Relaxed structures from a DFT study of gaseous WF(OH); name: fluoro(hydroxo)tungsten

They can include metastable forms and fragments. An ion may have rearranged or come apart. Learned potentials proposed many of the starting structures.

The neutral form of WF(OH) (1 F, 1 H, 1 O and 1 W atoms, triplet), relaxed in ωB97X-D3(BJ):
4
pbc="F F F"
W -0.523 0.424 -0.124
F -1.981 1.515 -0.428
O 0.89 -0.671 0.187
H 1.614 -1.267 0.364

The cation of WF(OH) (1 F, 1 H, 1 O and 1 W atoms, charge +1, quartet), relaxed in ωB97X-D3(BJ):
4
pbc="F F F"
W -0.406 0.553 -0.184
F -2 1.405 -0.324
O 0.914 -0.61 0.134
H 1.492 -1.349 0.373

The anion of WF(OH) (1 F, 1 H, 1 O and 1 W atoms, charge -1, quartet), relaxed in ωB97X-D3(BJ):
4
pbc="F F F"
W -0.427 0.432 -0.124
F -2.117 1.398 -0.368
O 1.305 -0.463 0.082
H 1.239 -1.367 0.41
